Relaxed surfaces of In3O4 (Fd-3m)

Miller indices refer to the conventional cell with roughly a = 9.4 Å. A slab's termination, or an adsorbate's site, needn't be the most stable one. Unless it was free, the lattice is the bulk crystal's, which may come from another functional.

A (111) slab (24 In and 32 O atoms), relaxed in r2SCAN:
56
Lattice="6.5513 0 0 0 11.3472 0 0 0 25.0382" pbc="T T F"
In 4.913 2.994 7.006
In 1.638 4.704 7.705
In 4.913 10.405 8.515
O 4.913 1.073 8.704
O 3.422 3.688 8.731
O 6.404 3.688 8.731
O 0.064 9.39 8.763
O 3.212 9.39 8.763
O 4.913 6.584 8.918
O 1.638 0.934 8.964
O 1.638 6.438 8.989
In 0.026 7.494 9.769
In 3.25 7.494 9.769
In 1.638 10.373 9.801
In 0.016 1.92 9.877
In 3.26 1.92 9.877
In 4.913 4.712 9.887
O 1.638 8.514 11.017
O 4.913 2.794 11.122
O 0.081 0.036 11.195
O 3.194 0.036 11.195
O 1.638 2.721 11.214
O 4.913 8.39 11.195
O 3.423 5.724 11.257
O 6.404 5.724 11.257
In 1.638 4.762 11.791
In 4.913 10.371 11.941
In 1.638 0.908 12.511
In 4.913 6.656 12.527
In 1.638 8.541 13.097
In 4.913 2.803 13.247
O 0.147 1.841 13.781
O 3.128 1.841 13.781
O 4.913 4.844 13.824
O 3.357 7.528 13.843
O 6.47 7.528 13.843
O 1.638 10.521 13.843
O 1.638 4.771 13.916
O 4.913 10.398 14.021
In 1.638 2.853 15.152
In 3.291 5.645 15.161
In 6.536 5.645 15.161
In 4.913 8.539 15.237
In 3.302 0.071 15.269
In 6.525 0.071 15.269
O 4.913 1.127 16.049
O 1.638 0.98 16.12
O 4.913 6.631 16.074
O 0.147 3.876 16.307
O 3.129 3.876 16.307
O 1.638 6.491 16.334
O 3.339 9.522 16.275
O 6.488 9.522 16.275
In 1.638 8.507 16.523
In 4.913 2.861 17.333
In 1.638 4.57 18.032

A (111) slab (12 In and 16 O atoms), relaxed in r2SCAN with the first 11 atoms held:
28
Lattice="6.5513 0 0 -3.2757 5.6736 0 0 0 24.3696" pbc="T T F"
O 1.638 2.837 10.994
O 3.429 0.089 11.119
O 6.398 0.089 11.119
O 4.913 2.659 11.119
In -1.638 4.728 11.85
In 4.913 0.946 12.519
In 1.638 2.837 13.188
O -0.154 1.802 13.919
O 3.429 1.802 13.919
O 1.638 4.905 13.919
O -1.638 4.728 14.045
In 1.638 2.837 6.933
In -1.638 4.728 7.707
O 1.638 1.07 8.633
O 0.108 3.72 8.633
O 3.168 3.72 8.633
O 4.913 0.946 8.826
In -0.006 1.888 9.751
In 3.282 1.888 9.751
In 1.638 4.735 9.751
In 3.279 0.002 15.289
In 6.548 0.002 15.289
In 4.913 2.833 15.289
O 4.913 0.946 16.221
O 1.638 0.869 16.324
O -0.067 3.821 16.324
O 3.342 3.821 16.324
In 1.638 2.837 16.665

A (100) slab (36 In and 48 O atoms), relaxed in r2SCAN:
84
Lattice="9.2649 0 0 0 9.2649 0 0 0 28.2374" pbc="T T F"
In 1.158 8.107 7.063
O 2.157 2.452 8.444
O 0.159 4.497 8.444
O 6.811 7.109 8.445
O 4.77 9.105 8.445
O 9.169 0.093 8.538
In 0.035 2.345 8.464
In 2.281 4.604 8.464
O 2.412 6.856 8.538
In 4.66 6.985 8.474
In 6.921 9.229 8.474
O 7.202 2.061 8.554
O 4.38 4.887 8.554
In 3.485 1.169 9.432
In 8.096 5.78 9.432
In 6.944 2.324 10.632
In 4.637 4.624 10.632
O 7.06 0.087 10.722
O 9.179 2.207 10.717
O 2.403 4.742 10.717
O 4.521 6.861 10.722
In 2.305 6.957 10.676
In 0.012 9.257 10.676
O 4.725 2.406 10.762
O 6.856 4.543 10.762
O 0.085 7.036 10.784
O 2.232 9.177 10.784
In 1.158 3.474 11.855
In 5.791 8.107 11.859
In 4.638 2.316 12.944
O 6.838 2.431 12.865
O 4.744 4.518 12.865
In 6.943 4.633 12.944
O 2.2 7.062 12.896
O 0.116 9.152 12.896
In 2.321 -0.001 12.96
In 9.26 6.949 12.96
O 4.535 0.103 13.08
O 2.424 2.215 13.07
O 9.158 4.734 13.07
O 7.046 6.845 13.08
In 8.097 1.158 14.119
In 3.484 5.791 14.119
O 2.424 0.101 15.168
O 4.535 2.213 15.158
O 7.046 4.736 15.158
O 9.158 6.848 15.168
In 4.638 0 15.293
In 2.321 2.317 15.278
O 0.116 2.429 15.341
O 2.2 4.519 15.341
In 9.26 4.632 15.278
In 6.943 6.949 15.293
O 4.744 7.063 15.373
O 6.838 9.151 15.373
In 5.791 3.474 16.379
In 1.158 8.107 16.383
O 9.179 0.109 17.52
O 7.06 2.229 17.516
O 2.232 2.404 17.454
O 0.085 4.545 17.454
O 4.521 4.72 17.516
O 2.403 6.839 17.52
O 6.856 7.038 17.476
O 4.725 9.176 17.476
In 0.012 2.324 17.561
In 2.305 4.625 17.561
In 4.637 6.957 17.605
In 6.944 9.257 17.605
In 3.485 1.147 18.806
In 8.096 5.801 18.806
O 7.202 0.255 19.683
O 9.169 2.223 19.699
O 2.412 4.725 19.699
O 4.38 6.694 19.683
In 6.921 2.352 19.764
O 4.77 2.476 19.793
O 6.811 4.472 19.793
In 4.66 4.597 19.764
In 2.281 6.977 19.773
O 0.159 7.084 19.794
O 2.157 9.13 19.794
In 0.035 9.236 19.773
In 1.158 3.474 21.174

A (311) slab (48 In and 64 O atoms), relaxed in r2SCAN:
112
Lattice="11.3472 0 0 3.7824 12.5448 0 0 0 25.5139" pbc="T T F"
In 6.52 6.585 7.267
In 10.346 1.95 7.752
In 12.183 8.358 7.808
O 1.182 1.345 8.02
O 6.526 1.37 8.113
O 7.492 4.837 8.137
O 8.292 7.51 8.145
O 2.095 4.478 8.237
O 2.962 7.666 8.194
O 4 10.791 8.227
O 9.389 10.961 8.153
In 2.745 2.528 8.718
In 3.67 5.785 8.703
In 4.592 8.837 8.71
In 5.621 12.048 8.724
In 10.991 12.089 8.665
In 9.274 5.757 8.753
In 6.628 3.152 8.942
In 8.505 9.391 8.946
O 4.565 3.783 9.331
O 6.436 10.004 9.339
O 9.219 0.407 9.38
O 10.31 3.966 9.415
O 11.129 6.676 9.423
O 5.45 6.91 9.374
O 12.186 10.249 9.386
O 3.443 0.674 9.49
In 12.208 4.863 9.922
In 14.065 11.164 9.88
O 1.883 3.021 10.741
O 2.755 5.841 10.738
O 3.784 9.297 10.732
O 4.614 12.121 10.734
O 7.642 2.863 10.871
O 8.6 5.959 10.873
O 9.509 9.072 10.873
O 10.473 12.245 10.869
In 4.685 0.294 11.066
In 6.588 6.569 11.087
In 8.504 0.867 11.321
In 11.328 10.269 11.324
In 3.751 3.985 11.373
In 9.472 3.978 11.377
In 10.413 7.128 11.382
In 5.628 10.291 11.379
In 2.798 7.714 11.723
In 0.938 1.422 11.752
O 11.257 5.16 11.981
O 13.124 11.439 11.955
O 10.251 2.033 12.069
O 5.578 4.999 12.135
O 12.129 8.327 12.071
O 6.602 8.435 12.137
O 4.726 2.16 12.159
O 7.459 11.269 12.159
In 6.625 3.132 12.758
In 8.505 9.413 12.756
O 7.671 1.276 13.355
O 8.528 4.11 13.377
O 3.001 4.217 13.443
O 9.552 7.545 13.379
O 10.404 10.385 13.355
O 4.878 10.511 13.445
O 3.873 7.385 13.533
O 2.006 1.106 13.559
In 12.331 4.831 13.791
In 14.191 11.123 13.761
In 9.501 2.253 14.135
In 4.717 5.417 14.132
In 5.658 8.566 14.137
In 11.379 8.56 14.141
In 3.802 2.276 14.189
In 6.626 11.678 14.193
In 8.542 5.975 14.427
In 10.444 12.251 14.448
O 4.657 0.3 14.645
O 5.621 3.473 14.641
O 6.53 6.586 14.641
O 7.488 9.682 14.643
O 10.515 0.424 14.78
O 11.346 3.248 14.782
O 12.374 6.704 14.776
O 13.247 9.524 14.773
In 1.065 1.38 15.634
In 2.921 7.681 15.592
O 11.686 11.871 16.024
O 2.943 2.296 16.127
O 9.68 5.635 16.14
O 4 5.868 16.091
O 4.819 8.579 16.099
O 5.911 12.137 16.134
O 8.693 2.541 16.175
O 10.565 8.762 16.183
In 6.625 3.154 16.568
In 8.501 9.393 16.572
In 4.138 0.455 16.849
In 9.509 0.497 16.79
In 10.538 3.708 16.804
In 5.856 6.788 16.761
In 11.459 6.76 16.811
In 12.385 10.017 16.796
O 11.129 1.754 17.287
O 12.167 4.878 17.32
O 13.034 8.066 17.277
O 5.741 1.584 17.361
O 6.838 5.035 17.369
O 7.638 7.708 17.377
O 8.603 11.175 17.401
O 13.948 11.2 17.494
In 2.947 4.187 17.706
In 4.784 10.595 17.762
In 8.61 5.959 18.247
